Relaxed point defects in Bi2SiO5 (Cmc21)

Each is one defect in a periodic cell, named by the atoms that it adds and removes. Nearby atoms may have rearranged, and its site needn't be the most stable one. Unless it was free, the lattice is the bulk crystal's, which may come from another functional.

O in place of one Si atom (Bi16O41Si7, charge +4), loosely relaxed in r2SCAN:
64
Lattice="7.6178 2.7447 5.3405 7.6178 2.7447 -5.3405 0 10.9789 0" pbc="T T T"
O 7.06 7.862 -4.933
O 8.877 12.909 -4.419
O 7.794 6.999 -4.296
Si 7.546 11.959 -4.347
O 7.499 11.084 -2.937
O 4.084 7.893 -2.795
O 8.788 4.376 -2.24
O 6.722 6.077 -2.114
O 6.311 9.029 -1.774
O 9.088 9.299 -1.847
O 6.243 3.496 -1.715
Si 7.638 9.985 -1.682
Si 7.338 4.655 -1.523
Bi 2.578 4.284 -1.42
Bi 12.681 9.623 -1.425
Bi 10.089 7.01 -1.336
Bi 2.385 9.747 -1.345
Bi 10.148 12.352 -1.279
Bi 5.064 12.531 -1.301
Bi 12.656 15.241 -1.341
Bi 5.228 7.171 -1.147
O 7.56 10.813 -0.259
O 11.391 5.557 -0.179
O 3.941 5.658 -0.214
O 3.506 11.204 -0.162
O 11.474 13.706 -0.165
O 0.601 2.001 -0.062
O 3.741 2.841 -0.084
O 11.45 8.281 -0.148
O 11.462 10.996 -0.093
O 3.911 8.417 -0.049
O 7.678 4.96 0.083
O 8.963 12.798 0.696
O 6.283 7.1 0.825
O 9.019 7.172 0.832
O 13.717 15.403 0.812
O 6.169 12.694 0.939
O 1.472 4.493 1.008
Si 7.611 11.95 0.963
Si 7.692 6.295 1.104
Bi 2.303 1.285 1.266
Bi 10.104 3.868 1.29
Bi 12.722 6.621 1.28
Bi 2.639 6.846 1.326
Bi 12.675 12.235 1.322
Bi 5.113 3.876 1.383
Bi 10.15 9.359 1.364
Bi 5.077 9.691 1.472
O 7.77 11.154 2.401
O 3.631 2.666 2.471
O 3.862 5.481 2.516
O 11.391 7.999 2.47
O 3.602 10.976 2.512
O 11.362 13.459 2.512
O 11.378 5.353 2.571
O 3.885 8.193 2.579
O 7.776 5.665 2.653
O 8.859 3.31 3.183
O 8.995 9.134 3.523
O 6.196 9.351 3.487
Si 7.659 10.037 3.641
O 6.202 3.813 3.674
Si 7.736 4.341 3.735
O 7.725 10.893 5.066

O in place of one Si atom (Bi16O41Si7, charge -2), loosely relaxed in r2SCAN:
64
Lattice="7.6178 2.7447 5.3405 7.6178 2.7447 -5.3405 0 10.9789 0" pbc="T T T"
Si 7.593 11.944 -4.391
O 7.651 7.203 -4.059
O 7.573 11.095 -2.962
O 7.68 5.968 -1.795
O 6.282 9.131 -1.819
O 9.044 9.268 -1.76
O 8.92 3.587 -1.685
Si 7.623 10.01 -1.693
O 6.185 3.732 -1.624
Bi 2.425 4.353 -1.463
Bi 12.822 9.746 -1.452
Bi 12.653 15.317 -1.461
Bi 2.563 9.725 -1.434
Bi 10.148 12.516 -1.377
Si 7.603 4.452 -1.254
Bi 5.279 6.985 -1.324
Bi 10.024 7.022 -1.332
Bi 5.023 12.589 -1.331
O 7.546 10.868 -0.284
O 3.623 2.809 -0.156
O 3.721 5.579 -0.174
O 11.455 5.589 -0.17
O 3.899 8.337 -0.158
O 11.561 11.025 -0.162
O 3.663 11.097 -0.151
O 11.452 13.76 -0.19
O 0.186 1.92 -0.053
O 11.536 8.302 -0.148
O 7.641 4.699 0.43
O 1.165 4.982 0.552
O 14.012 10.291 0.653
O 9.02 12.723 0.815
O 13.839 15.506 0.818
O 6.253 6.968 0.885
O 9.005 7.016 0.892
O 1.365 10.004 0.863
O 6.203 12.775 0.88
Si 7.599 11.978 0.96
Bi 2.237 1.254 1.228
Si 7.644 6.2 1.19
Bi 10.309 9.529 1.243
Bi 10.16 3.938 1.291
Bi 4.967 3.991 1.288
Bi 12.772 6.734 1.255
Bi 2.545 6.813 1.268
Bi 5.022 9.588 1.298
Bi 12.807 12.236 1.271
O 7.604 11.172 2.402
O 3.661 2.713 2.523
O 11.447 5.441 2.501
O 3.742 5.47 2.483
O 3.896 8.217 2.527
O 11.478 8.184 2.49
O 3.74 10.93 2.484
O 11.539 10.91 2.464
O 11.455 13.641 2.538
O 7.674 5.731 2.794
O 8.917 3.432 3.241
O 6.168 3.667 3.405
O 6.299 9.165 3.438
O 9.066 9.278 3.443
Si 7.649 10.021 3.6
Si 7.635 4.316 3.737
O 7.615 10.823 5.052

O in place of one Si atom (Bi16O41Si7, charge -4), loosely relaxed in r2SCAN:
64
Lattice="7.6178 2.7447 5.3405 7.6178 2.7447 -5.3405 0 10.9789 0" pbc="T T T"
O 7.881 8.966 -5.137
O 6.291 12.849 -4.375
Si 7.645 11.992 -4.346
O 9.059 12.749 -4.321
O 7.615 11.028 -3.001
O 7.498 5.947 -2.035
O 9.01 9.116 -1.817
O 6.24 9.172 -1.817
O 8.964 3.71 -1.732
Si 7.648 9.954 -1.732
O 6.231 3.641 -1.596
Bi 5.287 6.952 -1.574
Bi 2.474 4.357 -1.423
Si 7.596 4.497 -1.36
Bi 10.133 6.962 -1.362
Bi 5.06 12.477 -1.353
Bi 12.729 15.181 -1.412
Bi 2.58 9.702 -1.336
Bi 10.153 12.469 -1.338
Bi 13.046 9.658 -0.908
O 14.571 7.779 -0.263
O 7.684 10.828 -0.335
O 3.889 5.512 -0.212
O 11.572 5.594 -0.17
O 11.441 8.257 -0.157
O 11.363 13.831 -0.152
O 3.719 2.739 -0.133
O 3.852 8.303 -0.149
O 3.797 11.033 -0.097
O 11.387 11.094 -0.135
O 7.648 4.847 0.291
O 1.102 5.012 0.376
O 6.326 7.167 0.712
O 9.038 7.049 0.934
O 6.173 12.568 0.883
O 8.939 12.74 0.915
Si 7.604 11.831 1.025
Si 7.621 6.3 1.104
Bi 5.093 3.865 1.237
O 13.318 9.981 1.2
Bi 2.478 1.166 1.308
Bi 2.672 6.712 1.281
Bi 12.835 6.757 1.304
Bi 10.182 9.507 1.298
Bi 12.771 12.086 1.321
Bi 10.176 3.972 1.368
Bi 5.131 9.328 1.395
O 3.772 5.216 2.447
O 7.65 10.887 2.36
O 3.803 2.55 2.519
O 11.491 5.397 2.508
O 11.429 8.187 2.484
O 3.803 10.842 2.529
O 3.897 8.084 2.578
O 11.293 11.003 2.557
O 11.408 13.657 2.589
O 7.464 5.747 2.651
O 6.404 3.341 3.16
O 9.123 9.174 3.392
O 6.244 9.151 3.589
O 9.009 3.849 3.681
Si 7.494 4.419 3.69
Si 7.703 9.821 3.879
O 7.612 11.196 4.872

O in place of one Si atom (Bi16O41Si7, charge -6), loosely relaxed in r2SCAN:
64
Lattice="7.6178 2.7447 5.3405 7.6178 2.7447 -5.3405 0 10.9789 0" pbc="T T T"
O 8.868 13.004 -4.402
Si 7.603 12.037 -4.3
O 7.724 11.164 -2.908
O 7.252 5.945 -2.099
O 8.961 9.156 -1.773
O 6.191 9.344 -1.844
O 9.023 3.961 -1.682
Si 7.626 10.03 -1.688
O 6.342 3.507 -1.62
Bi 5.224 7.026 -1.527
Bi 10.163 6.989 -1.459
Bi 10.174 12.502 -1.472
Si 7.554 4.551 -1.369
Bi 5.021 12.516 -1.426
Bi 12.677 15.268 -1.381
Bi 2.482 9.773 -1.348
Bi 2.405 4.146 -1.048
Bi 13.029 9.619 -0.945
O 1.453 2.1 -0.789
O 14.35 7.934 -0.263
O 11.498 5.65 -0.172
O 3.8 8.432 -0.161
O 7.639 10.834 -0.241
O 11.334 13.831 -0.193
O 3.897 2.81 -0.075
O 4.075 5.632 -0.131
O 11.429 8.289 -0.089
O 3.686 11.147 -0.133
O 11.227 11.086 -0.128
O 7.561 4.969 0.272
O 8.961 12.826 0.693
O 6.345 7.318 0.773
O 9.039 7.108 0.901
O 6.2 12.686 0.943
O 1.88 4.507 1.002
Si 7.632 11.983 0.976
O 13.777 15.458 0.955
Si 7.612 6.405 1.134
O 13.429 10.203 1.066
Bi 2.396 1.422 1.239
Bi 12.598 12.186 1.235
Bi 9.96 3.938 1.333
Bi 2.676 6.577 1.274
Bi 12.74 6.792 1.307
Bi 5.013 9.48 1.317
Bi 5.223 3.959 1.393
Bi 10.152 9.438 1.358
O 7.769 11.152 2.405
O 3.808 8.267 2.536
O 11.535 8.299 2.521
O 3.816 10.983 2.488
O 11.213 11.062 2.531
O 3.803 2.708 2.556
O 3.948 5.439 2.622
O 11.384 5.414 2.568
O 11.278 13.703 2.566
O 7.481 5.801 2.665
O 8.453 3.263 2.887
O 6.134 3.578 3.438
O 8.983 9.223 3.628
O 6.237 9.38 3.66
Si 7.655 10.103 3.701
Si 7.592 4.46 3.769
O 7.729 10.988 5.101

O in place of one Si atom (Bi16O41Si7, charge +3, atomic moments summing to 0.9 μB), loosely relaxed in r2SCAN:
64
Lattice="7.6178 2.7447 5.3405 7.6178 2.7447 -5.3405 0 10.9789 0" pbc="T T T"
O 7.21 7.955 -4.931
Si 7.537 11.961 -4.351
O 8.867 12.905 -4.411
O 7.871 7.088 -4.175
O 7.486 11.072 -2.946
O 4.105 7.889 -2.815
O 8.779 4.364 -2.252
O 6.697 6.075 -2.082
O 6.314 9.012 -1.765
O 9.085 9.306 -1.837
O 6.243 3.49 -1.706
Si 7.626 9.98 -1.685
Si 7.337 4.653 -1.523
Bi 2.495 4.289 -1.4
Bi 10.083 7.009 -1.358
Bi 2.394 9.732 -1.359
Bi 12.696 9.655 -1.424
Bi 10.158 12.349 -1.299
Bi 5.054 12.529 -1.312
Bi 12.67 15.245 -1.332
Bi 5.193 7.152 -1.15
O 7.538 10.814 -0.267
O 3.927 5.642 -0.207
O 11.395 5.563 -0.18
O 11.454 8.286 -0.152
O 3.495 11.201 -0.18
O 11.458 13.718 -0.184
O 0.612 1.985 -0.075
O 3.73 2.823 -0.08
O 3.912 8.423 -0.077
O 11.47 11.01 -0.103
O 7.672 4.953 0.083
O 8.965 12.785 0.687
O 6.269 7.075 0.822
O 9.003 7.169 0.85
O 13.716 15.416 0.813
O 6.174 12.713 0.934
Si 7.605 11.952 0.952
O 1.63 4.515 1.121
Si 7.684 6.284 1.11
Bi 2.303 1.308 1.242
Bi 10.101 3.87 1.291
Bi 12.702 6.645 1.293
Bi 2.571 6.781 1.331
Bi 12.718 12.234 1.311
Bi 5.09 3.883 1.354
Bi 10.167 9.363 1.359
Bi 5.065 9.667 1.455
O 7.746 11.16 2.393
O 3.641 2.661 2.482
O 3.864 5.481 2.531
O 11.381 7.999 2.487
O 3.599 10.977 2.48
O 11.356 13.452 2.505
O 11.394 5.33 2.561
O 3.878 8.191 2.572
O 7.756 5.642 2.655
O 8.843 3.276 3.168
O 9.004 9.171 3.52
O 6.2 9.333 3.47
Si 7.649 10.041 3.634
O 6.199 3.795 3.69
Si 7.736 4.315 3.732
O 7.699 10.909 5.05

O in place of one Si atom (Bi16O41Si7, charge +1, atomic moments summing to 0.9 μB), loosely relaxed in r2SCAN:
64
Lattice="7.6178 2.7447 5.3405 7.6178 2.7447 -5.3405 0 10.9789 0" pbc="T T T"
O 8.105 7.954 -4.964
Si 7.584 11.914 -4.342
O 6.202 12.739 -4.327
O 7.479 7.039 -4.223
O 7.704 10.963 -2.975
O 11.257 5.464 -2.763
O 6.369 4.354 -1.991
O 8.43 6.088 -1.987
O 6.211 9.161 -1.784
O 8.955 3.507 -1.747
O 8.992 9.025 -1.707
Si 7.631 9.913 -1.672
Bi 2.565 4.27 -1.498
Si 7.848 4.629 -1.411
Bi 2.475 9.688 -1.402
Bi 12.808 9.8 -1.394
Bi 10.14 12.498 -1.35
Bi 12.583 15.271 -1.422
Bi 5.164 6.985 -1.343
Bi 10.159 7.07 -1.253
Bi 4.948 12.429 -1.333
O 7.619 10.845 -0.304
O 11.327 5.603 -0.174
O 11.455 8.342 -0.165
O 3.682 11.041 -0.169
O 0.244 1.977 -0.077
O 3.663 2.767 -0.139
O 3.756 5.553 -0.142
O 3.816 8.262 -0.114
O 11.531 11.03 -0.14
O 11.427 13.76 -0.135
O 7.698 4.884 0.227
O 9.039 7.126 0.76
O 9.021 12.723 0.835
O 6.212 12.785 0.804
O 6.276 7.06 0.908
O 1.365 9.975 0.853
Si 7.594 11.96 0.939
O 13.712 9.874 1.017
Si 7.672 6.295 1.132
Bi 2.243 1.188 1.237
Bi 2.571 6.806 1.231
Bi 5.016 3.903 1.327
Bi 10.087 3.895 1.324
Bi 12.898 6.74 1.334
Bi 5.068 9.489 1.326
Bi 10.197 9.536 1.321
Bi 12.724 12.259 1.326
O 7.526 11.122 2.363
O 3.616 5.321 2.515
O 3.872 8.078 2.504
O 11.456 8.191 2.487
O 3.804 10.875 2.513
O 11.463 10.919 2.519
O 11.455 5.502 2.552
O 11.44 13.631 2.552
O 7.793 5.712 2.686
O 8.912 3.407 3.257
O 6.173 3.721 3.418
O 6.246 9.142 3.471
O 9.036 9.298 3.476
Si 7.602 10.02 3.615
Si 7.653 4.347 3.719
O 7.536 10.887 5.024

O in place of one Si atom (Bi16O41Si7, charge -1, atomic moments summing to 0.9 μB), loosely relaxed in r2SCAN:
64
Lattice="7.6178 2.7447 5.3405 7.6178 2.7447 -5.3405 0 10.9789 0" pbc="T T T"
Si 7.594 11.928 -4.395
O 7.612 7.14 -4.048
O 7.573 11.089 -2.963
O 7.653 5.964 -1.791
O 6.275 9.135 -1.8
O 9.045 9.251 -1.771
O 8.941 3.616 -1.67
Si 7.629 10.001 -1.696
O 6.197 3.709 -1.61
Bi 2.533 4.335 -1.54
Bi 12.753 9.741 -1.507
Bi 12.662 15.34 -1.465
Bi 2.537 9.737 -1.423
Bi 10.101 12.556 -1.373
Bi 5.325 7.021 -1.329
Bi 10.025 7.045 -1.324
Bi 5.066 12.602 -1.328
Si 7.603 4.449 -1.241
O 7.567 10.872 -0.291
O 3.649 2.788 -0.159
O 3.757 5.546 -0.175
O 11.457 5.589 -0.164
O 11.516 11.019 -0.178
O 3.691 11.08 -0.156
O 11.447 13.75 -0.171
O 3.879 8.318 -0.134
O 11.533 8.3 -0.147
O 0.184 1.954 -0.03
O 7.648 4.705 0.44
O 1.034 4.903 0.596
O 14.005 10.156 0.759
O 9.009 12.748 0.803
O 13.833 15.487 0.815
O 6.259 6.982 0.873
O 9.031 6.999 0.9
O 1.37 9.985 0.85
O 6.193 12.756 0.865
Si 7.601 11.976 0.956
Bi 2.28 1.255 1.223
Si 7.647 6.214 1.192
Bi 12.798 6.721 1.222
Bi 2.631 6.841 1.227
Bi 4.986 3.985 1.282
Bi 10.145 3.954 1.292
Bi 10.291 9.539 1.253
Bi 5.027 9.609 1.301
Bi 12.692 12.295 1.253
O 7.615 11.167 2.393
O 3.662 2.73 2.518
O 3.807 5.516 2.499
O 11.439 5.478 2.521
O 3.859 8.21 2.492
O 11.501 8.182 2.467
O 3.741 10.934 2.492
O 11.501 10.928 2.467
O 11.453 13.642 2.518
O 7.666 5.741 2.793
O 8.943 3.477 3.265
O 6.187 3.669 3.429
O 6.268 9.187 3.429
O 9.057 9.258 3.445
Si 7.642 10.007 3.592
Si 7.643 4.342 3.761
O 7.616 10.816 5.043

O in place of one Si atom (Bi16O41Si7, charge -3, atomic moments summing to 0.9 μB), loosely relaxed in r2SCAN:
64
Lattice="7.6178 2.7447 5.3405 7.6178 2.7447 -5.3405 0 10.9789 0" pbc="T T T"
O 7.875 7.907 -5.03
Si 7.658 11.946 -4.318
O 9.011 12.806 -4.335
O 7.657 11.057 -2.926
O 7.397 5.943 -2.113
O 8.973 3.775 -1.799
O 9.008 9.111 -1.768
O 6.225 9.213 -1.772
Si 7.652 9.957 -1.676
O 6.246 3.598 -1.616
Bi 5.355 6.987 -1.627
Bi 2.575 4.244 -1.461
Si 7.579 4.509 -1.402
Bi 10.182 7.013 -1.381
Bi 10.159 12.448 -1.39
Bi 5.072 12.478 -1.368
Bi 12.707 15.187 -1.426
Bi 2.535 9.728 -1.329
Bi 13.188 9.679 -0.828
O 14.546 7.792 -0.303
O 7.712 10.816 -0.259
O 3.751 2.754 -0.173
O 3.869 5.503 -0.2
O 11.582 5.6 -0.191
O 11.349 13.825 -0.164
O 3.787 8.325 -0.13
O 11.506 8.264 -0.128
O 3.796 11.031 -0.102
O 11.346 11.103 -0.118
O 7.651 4.895 0.241
O 6.348 7.236 0.65
O 1.395 4.546 0.75
O 6.146 12.619 0.801
O 8.908 12.849 0.89
O 13.884 15.476 0.89
O 9.061 7.053 0.959
Si 7.591 11.939 0.977
Si 7.616 6.346 1.076
Bi 5.101 3.901 1.223
Bi 2.432 1.209 1.318
Bi 10.118 3.996 1.333
Bi 2.705 6.722 1.283
Bi 12.842 6.733 1.282
Bi 5.06 9.377 1.307
Bi 10.218 9.491 1.288
O 13.271 10.031 1.267
Bi 12.648 12.194 1.305
O 7.609 11.109 2.405
O 3.797 2.597 2.503
O 3.84 5.293 2.475
O 11.453 5.447 2.518
O 3.846 8.146 2.546
O 11.471 8.181 2.497
O 3.778 10.885 2.514
O 7.378 5.774 2.611
O 11.247 11.055 2.568
O 11.354 13.69 2.566
O 6.442 3.313 3.128
O 9.028 9.201 3.465
O 9.02 3.952 3.624
Si 7.48 4.444 3.643
O 6.256 9.258 3.695
Si 7.665 10.022 3.677
O 7.781 10.923 5.062

O in place of one Si atom (Bi16O41Si7, charge -5, atomic moments summing to 0.9 μB), loosely relaxed in r2SCAN:
64
Lattice="7.6178 2.7447 5.3405 7.6178 2.7447 -5.3405 0 10.9789 0" pbc="T T T"
O 8.897 12.985 -4.394
Si 7.609 12.046 -4.299
O 7.709 11.176 -2.898
O 7.376 5.969 -2.068
O 8.99 9.168 -1.813
O 6.217 9.311 -1.847
Si 7.642 10.023 -1.7
O 6.301 3.573 -1.594
O 9.018 3.898 -1.64
Bi 5.231 7.017 -1.525
Bi 10.125 6.999 -1.488
Bi 2.53 9.754 -1.381
Bi 5.019 12.503 -1.428
Bi 10.151 12.517 -1.44
Bi 12.684 15.234 -1.388
Si 7.567 4.555 -1.347
Bi 2.384 4.224 -1.035
Bi 12.876 9.688 -1.023
O 1.19 2.296 -0.551
O 14.074 7.775 -0.426
O 11.524 5.652 -0.187
O 3.851 8.42 -0.174
O 7.672 10.806 -0.242
O 3.681 11.149 -0.152
O 11.368 13.821 -0.201
O 3.852 2.797 -0.104
O 4.054 5.63 -0.13
O 11.36 8.303 -0.1
O 11.216 11.088 -0.124
O 7.555 4.957 0.299
O 6.34 7.318 0.788
O 8.922 12.846 0.752
O 9.035 7.102 0.883
O 6.167 12.638 0.889
O 13.79 15.485 0.947
O 1.88 4.561 1.029
O 13.453 10.158 1.001
Si 7.612 11.958 0.966
Si 7.61 6.403 1.136
Bi 12.654 12.141 1.246
Bi 2.422 1.38 1.304
Bi 5.175 3.954 1.301
Bi 10.067 3.99 1.276
Bi 2.663 6.611 1.296
Bi 12.698 6.818 1.331
Bi 5.037 9.466 1.325
Bi 10.132 9.419 1.367
O 7.734 11.153 2.413
O 11.477 8.276 2.545
O 3.813 10.966 2.497
O 11.271 11.018 2.53
O 11.325 13.676 2.529
O 3.84 2.702 2.555
O 3.963 5.437 2.615
O 11.355 5.392 2.558
O 3.823 8.258 2.553
O 7.492 5.823 2.674
O 8.751 3.456 3.106
O 6.397 3.417 3.256
O 8.952 9.212 3.634
O 6.202 9.394 3.667
Si 7.629 10.103 3.711
Si 7.59 4.507 3.758
O 7.723 10.99 5.105

O in place of one Bi atom (Bi15O41Si8, charge -5), loosely relaxed in r2SCAN:
64
Lattice="7.6178 2.7447 5.3405 7.6178 2.7447 -5.3405 0 10.9789 0" pbc="T T T"
Si 7.694 6.558 -4.341
O 6.349 7.431 -4.256
Si 7.621 11.781 -4.147
O 9.105 12.397 -4.074
O 6.213 12.55 -4.12
O 7.763 5.58 -3
O 7.588 10.829 -2.812
O 6.494 3.579 -1.928
Si 7.759 4.547 -1.705
Bi 12.706 15.216 -1.578
O 9.174 3.833 -1.494
O 8.89 8.975 -1.539
O 6.104 9.255 -1.486
Si 7.588 9.88 -1.474
Bi 10.129 12.694 -1.537
Bi 2.64 4.199 -1.394
Bi 10.312 6.953 -1.418
Bi 5.113 7.119 -1.358
Bi 12.77 9.849 -1.391
Bi 4.997 12.37 -1.346
Bi 2.021 10.332 -0.921
O 4.004 2.947 -0.273
O 7.506 5.461 -0.347
O 0.295 0.508 -0.193
O 11.582 5.517 -0.167
O 3.825 5.623 -0.169
O 11.549 8.292 -0.185
O 3.765 8.271 -0.094
O 7.685 10.858 -0.135
O 11.409 11.049 -0.147
O 11.453 13.768 -0.138
O 3.763 11.115 -0.044
O 6.376 7.451 0.834
O 1.485 4.574 0.88
O 8.953 12.891 0.944
Si 7.636 6.462 1.014
O 9.128 7.091 0.956
Si 7.66 11.976 1.095
O 6.225 12.704 1.051
Bi 10.156 4.036 1.237
Bi 2.599 6.767 1.223
Bi 5.004 9.572 1.2
Bi 5.223 3.971 1.344
Bi 13.024 6.481 1.315
Bi 10.265 9.337 1.294
Bi 12.547 12.266 1.333
O 7.441 5.585 2.362
O 3.896 2.798 2.534
O 11.552 5.399 2.477
O 3.895 5.507 2.503
O 11.566 8.087 2.51
O 3.846 8.201 2.519
O 11.427 10.836 2.495
O 7.72 11.134 2.52
O 11.344 13.717 2.542
O 3.97 10.899 2.626
O 9.205 4.11 3.345
O 6.235 3.723 3.412
O 6.302 9.197 3.595
O 9.049 9.167 3.626
Si 7.684 9.988 3.728
Si 7.657 4.392 3.908
O 7.494 5.714 4.93
O 7.631 10.828 5.164

O in place of one Bi atom (Bi15O41Si8, charge -2, atomic moments summing to 0.9 μB), loosely relaxed in r2SCAN:
64
Lattice="7.6178 2.7447 5.3405 7.6178 2.7447 -5.3405 0 10.9789 0" pbc="T T T"
Si 7.731 6.353 -4.334
Si 7.478 11.873 -4.344
O 7.899 5.523 -2.913
O 7.264 11.102 -2.887
O 6.334 3.753 -1.864
O 9.011 9.439 -1.77
O 6.289 9.048 -1.686
Si 7.754 4.496 -1.626
Si 7.537 10.051 -1.623
Bi 10.107 6.956 -1.468
Bi 10.233 12.573 -1.457
O 9.049 3.606 -1.388
Bi 5.268 12.84 -1.352
Bi 12.594 15.296 -1.449
Bi 2.496 4.357 -1.271
Bi 5.074 7.041 -1.33
Bi 2.334 9.622 -1.339
Bi 12.711 9.668 -1.312
O 7.614 5.447 -0.272
O 3.989 3.134 -0.248
O 3.85 8.467 -0.162
O 7.446 10.932 -0.22
O 2.972 11.451 -0.154
O 14.827 13.505 -0.239
O 11.274 5.547 -0.134
O 3.71 5.736 -0.097
O 11.342 8.27 -0.146
O 11.478 11.026 -0.138
O 11.473 13.776 -0.018
O 4.238 11.363 0.237
O 1.325 4.669 0.9
O 8.866 7.433 0.922
O 1.401 9.522 0.897
O 13.851 9.696 0.909
O 6.463 13.096 0.871
O 13.909 15.677 0.868
Si 7.592 6.476 1.029
O 6.121 7.138 0.974
Si 7.633 12.01 1.044
O 9.151 12.529 1.038
Bi 12.618 6.734 1.189
Bi 10.105 9.45 1.287
Bi 10.092 3.84 1.384
Bi 5.045 4.12 1.398
Bi 2.434 6.88 1.355
Bi 5.232 9.361 1.407
Bi 12.63 12.202 1.389
O 7.728 5.595 2.422
O 7.365 11.128 2.443
O 11.437 5.383 2.503
O 3.684 5.514 2.545
O 3.845 8.143 2.528
O 11.363 8.15 2.524
O 11.399 10.846 2.548
O 3.783 2.855 2.572
O 4.134 10.797 2.745
O 11.383 13.563 2.674
O 8.686 3.375 3.368
O 6.422 8.892 3.437
O 9.069 9.482 3.646
O 6.058 4.035 3.747
Si 7.595 4.503 3.686
Si 7.552 10 3.677
O 7.953 5.317 5.068

O in place of one Bi atom (Bi15O41Si8, charge -4, atomic moments summing to 0.9 μB), loosely relaxed in r2SCAN:
64
Lattice="7.6178 2.7447 5.3405 7.6178 2.7447 -5.3405 0 10.9789 0" pbc="T T T"
Si 7.702 6.516 -4.319
O 6.305 7.318 -4.335
Si 7.61 11.894 -4.201
O 9.026 12.66 -4.225
O 6.154 12.558 -4.023
O 7.777 5.603 -2.935
O 7.721 10.924 -2.859
O 6.436 3.639 -1.868
Si 7.745 4.551 -1.651
O 9.005 9.078 -1.611
O 6.225 9.21 -1.6
Bi 12.671 15.23 -1.562
O 9.143 3.801 -1.452
Si 7.66 9.933 -1.546
Bi 10.145 12.702 -1.53
Bi 2.598 4.226 -1.398
Bi 10.271 6.969 -1.403
Bi 5.088 7.089 -1.358
Bi 12.766 9.834 -1.377
Bi 5.057 12.43 -1.327
Bi 2.319 10.097 -1.106
O 3.945 2.937 -0.251
O 7.539 5.461 -0.282
O 11.525 8.292 -0.167
O 7.69 10.877 -0.178
O 11.534 5.519 -0.145
O 3.796 5.617 -0.147
O 3.775 8.3 -0.101
O 3.89 11.025 -0.097
O 11.431 11.05 -0.141
O 11.462 13.781 -0.127
O 1.442 4.626 0.915
O 9.08 7.218 0.943
O 6.301 7.312 1.01
O 6.248 12.755 0.967
O 8.993 12.837 1.009
Si 7.661 6.453 1.069
Si 7.653 11.975 1.073
Bi 5.056 9.541 1.25
Bi 5.118 3.992 1.28
Bi 10.163 3.991 1.274
Bi 12.957 6.499 1.314
Bi 2.542 6.747 1.275
Bi 10.249 9.373 1.289
Bi 12.62 12.238 1.311
O 7.716 5.538 2.421
O 3.866 2.815 2.543
O 11.503 5.415 2.508
O 3.844 5.5 2.504
O 11.534 8.127 2.537
O 3.825 8.211 2.532
O 11.447 10.874 2.521
O 7.616 11.108 2.484
O 11.386 13.663 2.548
O 3.991 10.902 2.622
O 6.194 3.876 3.384
O 9.267 3.942 3.506
O 9.04 9.222 3.632
O 6.287 9.179 3.663
Si 7.653 10.011 3.74
Si 7.702 4.403 3.828
O 7.459 3.016 4.857
O 7.66 5.57 5.015
O 7.601 10.891 5.149

Si in place of one O atom (Bi16O39Si9, charge +2), loosely relaxed in r2SCAN:
64
Lattice="7.6178 2.7447 5.3405 7.6178 2.7447 -5.3405 0 10.9789 0" pbc="T T T"
O 6.601 7.389 -4.546
Si 7.773 6.322 -4.277
Si 7.536 11.91 -4.267
O 6.318 12.944 -4.229
O 7.52 5.493 -2.874
O 7.438 11.038 -2.844
O 8.913 3.543 -1.684
O 6.269 9.007 -1.732
O 9.031 9.283 -1.691
Bi 12.396 15.283 -1.684
Si 7.565 9.955 -1.599
Si 7.643 4.52 -1.535
Bi 5.112 6.978 -1.361
Bi 4.867 12.566 -1.354
O 6.201 3.848 -1.274
Bi 9.99 7.191 -1.271
Bi 2.476 9.789 -1.301
Bi 12.912 9.775 -1.306
Bi 10.129 12.411 -1.295
O 7.943 5.585 -0.263
O 11.341 5.606 -0.208
O 11.418 8.389 -0.188
O 7.497 10.763 -0.167
O 14.918 13.556 -0.164
O 11.368 13.793 -0.171
O 3.411 2.812 -0.115
O 3.559 5.411 -0.132
O 3.792 8.193 -0.099
O 3.767 11.038 -0.106
O 11.608 11.06 -0.108
O 6.229 7.166 0.949
O 1.451 9.655 0.916
O 8.981 12.658 0.922
Si 3.493 4.138 0.973
O 6.155 12.596 1.035
Si 7.697 6.542 1.089
O 9.008 7.485 1.128
Si 7.603 11.835 1.078
Bi 6.131 3.776 1.198
O 1.699 4.121 1.157
Bi 12.707 6.602 1.158
Bi 10.267 9.679 1.233
Bi 10.078 3.89 1.267
Bi 2.476 6.939 1.279
Bi 5.152 9.329 1.33
Bi 12.797 12.288 1.373
Bi 2.499 1.133 1.48
O 3.583 5.168 2.345
O 11.338 5.518 2.488
O 7.786 5.715 2.548
O 11.429 8.304 2.478
O 3.787 10.635 2.545
O 7.606 11.053 2.509
O 3.897 7.974 2.556
O 11.537 10.963 2.556
O 11.454 13.722 2.553
O 9.001 3.583 3.509
Bi 9.917 7.189 3.522
O 6.282 9.038 3.482
O 6.24 3.784 3.553
Si 7.688 4.483 3.716
O 9.014 9.3 3.812
Si 7.56 9.99 3.77
O 7.715 5.235 5.168
